Relaxed structures from a DFT study of AlMe2(OiPr) adsorbed on Ru(0001), with a full layer of H in fcc hollows

They can include metastable forms and reference structures, such as a clean host or a free molecule. Learned potentials proposed many of the starting structures, and made any amorphous part.

A slab (AlC5H29ORu64), relaxed in rev-vdW-DF2 with the first 32 atoms held:
100
Lattice="10.8452 0 0 -5.4226 9.3922 0 0 0 31.1643" pbc="T T F"
Ru 0 1.565 5.027
Ru 2.711 1.565 5.027
Ru 5.423 1.565 5.027
Ru 8.134 1.565 5.027
Ru -1.356 3.914 5.027
Ru 1.356 3.914 5.027
Ru 4.066 3.914 5.027
Ru 6.779 3.914 5.027
Ru -2.711 6.262 5.027
Ru 0 6.262 5.027
Ru 2.711 6.262 5.027
Ru 5.423 6.262 5.027
Ru -4.066 8.609 5.027
Ru -1.356 8.609 5.027
Ru 1.356 8.609 5.027
Ru 4.066 8.609 5.027
Ru 1.356 0.783 7.164
Ru 4.066 0.783 7.164
Ru 6.779 0.783 7.164
Ru 9.49 0.783 7.164
Ru 0 3.131 7.164
Ru 2.711 3.131 7.164
Ru 5.423 3.131 7.164
Ru 8.134 3.131 7.164
Ru -1.356 5.479 7.164
Ru 1.356 5.479 7.164
Ru 4.066 5.479 7.164
Ru 6.779 5.479 7.164
Ru -2.711 7.827 7.164
Ru 0 7.827 7.164
Ru 2.711 7.827 7.164
Ru 5.423 7.827 7.164
Ru 0.008 1.559 9.288
Ru 2.714 1.56 9.305
Ru 5.425 1.563 9.272
Ru 8.137 1.568 9.268
Ru -1.352 3.908 9.273
Ru 1.359 3.909 9.288
Ru 4.07 3.91 9.274
Ru 6.785 3.912 9.293
Ru -2.71 6.262 9.275
Ru 0.002 6.258 9.282
Ru 2.718 6.259 9.279
Ru 5.431 6.254 9.265
Ru -4.061 8.612 9.289
Ru -1.354 8.605 9.287
Ru 1.362 8.609 9.281
Ru 4.073 8.607 9.27
Ru 1.349 0.772 11.446
Ru 4.086 0.778 11.397
Ru 6.769 0.786 11.385
Ru 9.496 0.777 11.396
Ru 0.002 3.134 11.389
Ru 2.723 3.139 11.399
Ru 5.424 3.127 11.392
Ru 8.139 3.13 11.394
Ru -1.356 5.473 11.394
Ru 1.363 5.481 11.397
Ru 4.067 5.463 11.387
Ru 6.788 5.473 11.389
Ru -2.701 7.818 11.392
Ru 0.009 7.82 11.397
Ru 2.712 7.82 11.382
Ru 5.422 7.824 11.402
H 8.171 0.057 12.431
H 4.055 2.329 12.447
H 6.782 2.349 12.441
H 1.372 2.499 12.405
H -2.704 4.686 12.444
H -0.001 4.696 12.438
H 5.428 4.684 12.433
H -1.348 7.031 12.442
H 1.366 7.044 12.445
H 4.149 7.039 12.442
H -2.562 9.328 12.412
H 0.023 9.384 12.447
H 9.526 2.262 12.464
H 2.727 4.704 12.451
H 6.73 7.123 12.461
Al 4.994 9.123 13.586
O 1.092 0.593 13.774
H 2.67 1.8 14.25
C 1.884 1.234 14.785
H 0.557 2.946 14.901
H 5.461 5.666 15.041
H 7.149 6.261 14.961
H 3.214 7.896 14.975
H -2.275 8.882 15.03
H 6.824 4.513 15.157
C 3.996 8.638 15.202
C 6.48 5.521 15.421
H 8.923 0.135 15.625
C 1.028 2.216 15.575
C 2.55 0.173 15.651
H 4.656 8.217 15.976
H 0.236 1.686 16.129
H -3.628 8.976 16.194
H 1.646 2.764 16.301
H 3.217 0.643 16.389
H 6.489 5.643 16.511

A slab (AlC5H29ORu64), relaxed in vdW-DF2 with the first 32 atoms held:
100
Lattice="11.1785 0 0 -5.5893 9.6809 0 0 0 32.1222" pbc="T T F"
Ru 0 1.613 5.181
Ru 2.795 1.613 5.181
Ru 5.589 1.613 5.181
Ru 8.384 1.613 5.181
Ru -1.398 4.034 5.181
Ru 1.398 4.034 5.181
Ru 4.191 4.034 5.181
Ru 6.987 4.034 5.181
Ru -2.795 6.455 5.181
Ru 0 6.455 5.181
Ru 2.795 6.455 5.181
Ru 5.589 6.455 5.181
Ru -4.191 8.874 5.181
Ru -1.398 8.874 5.181
Ru 1.398 8.874 5.181
Ru 4.191 8.874 5.181
Ru 1.398 0.807 7.384
Ru 4.191 0.807 7.384
Ru 6.987 0.807 7.384
Ru 9.782 0.807 7.384
Ru 0 3.227 7.384
Ru 2.795 3.227 7.384
Ru 5.589 3.227 7.384
Ru 8.384 3.227 7.384
Ru -1.398 5.647 7.384
Ru 1.398 5.647 7.384
Ru 4.191 5.647 7.384
Ru 6.987 5.647 7.384
Ru -2.795 8.068 7.384
Ru 0 8.068 7.384
Ru 2.795 8.068 7.384
Ru 5.589 8.068 7.384
Ru 0.006 1.605 9.573
Ru 2.799 1.609 9.593
Ru 5.592 1.611 9.553
Ru 8.39 1.617 9.555
Ru -1.393 4.027 9.558
Ru 1.402 4.029 9.574
Ru 4.196 4.029 9.556
Ru 6.995 4.031 9.579
Ru 2.803 6.45 9.563
Ru 5.599 6.448 9.552
Ru -2.792 6.454 9.558
Ru 0.003 6.45 9.568
Ru -4.189 8.875 9.575
Ru -1.392 8.87 9.571
Ru 1.403 8.873 9.564
Ru 4.204 8.873 9.559
Ru 4.223 0.805 11.745
Ru 6.974 0.811 11.734
Ru 0.002 3.228 11.74
Ru 5.588 3.221 11.743
Ru 8.392 3.229 11.745
Ru -1.398 5.642 11.747
Ru 1.407 5.649 11.748
Ru 4.192 5.629 11.736
Ru 7.001 5.641 11.739
Ru -2.785 8.054 11.737
Ru 0.01 8.062 11.749
Ru 2.794 8.058 11.721
Ru 1.388 0.795 11.784
Ru 9.802 0.794 11.767
Ru 2.812 3.241 11.751
Ru 5.587 8.077 11.771
H 8.407 0.061 12.744
H 1.423 2.568 12.731
H -2.66 9.629 12.714
H 9.807 2.343 12.792
H 4.174 2.404 12.782
H 6.989 2.425 12.766
H -2.787 4.834 12.779
H -0.002 4.843 12.764
H 5.596 4.829 12.756
H 2.807 4.851 12.786
H -1.39 7.25 12.771
H 4.266 7.245 12.76
H 1.405 7.26 12.773
H 6.944 7.32 12.786
H 0.023 9.67 12.784
Al 5.169 9.434 14.017
O 1.093 0.61 14.247
H 2.818 1.585 14.775
C 2.006 1.06 15.291
H -2.507 8.853 15.33
H 7.098 6.353 15.356
H 3.315 8.228 15.353
H 5.396 5.844 15.468
H 0.88 2.886 15.635
H 6.697 4.642 15.626
C 4.129 8.91 15.61
C 6.403 5.669 15.846
C -2.999 9.53 16.032
H 9.278 0.117 16.078
C 1.286 2.053 16.214
H 4.765 8.421 16.353
H -3.786 8.978 16.555
H 0.465 1.563 16.746
H 3.328 0.176 16.768
H 6.425 5.835 16.923
H 1.983 2.454 16.954
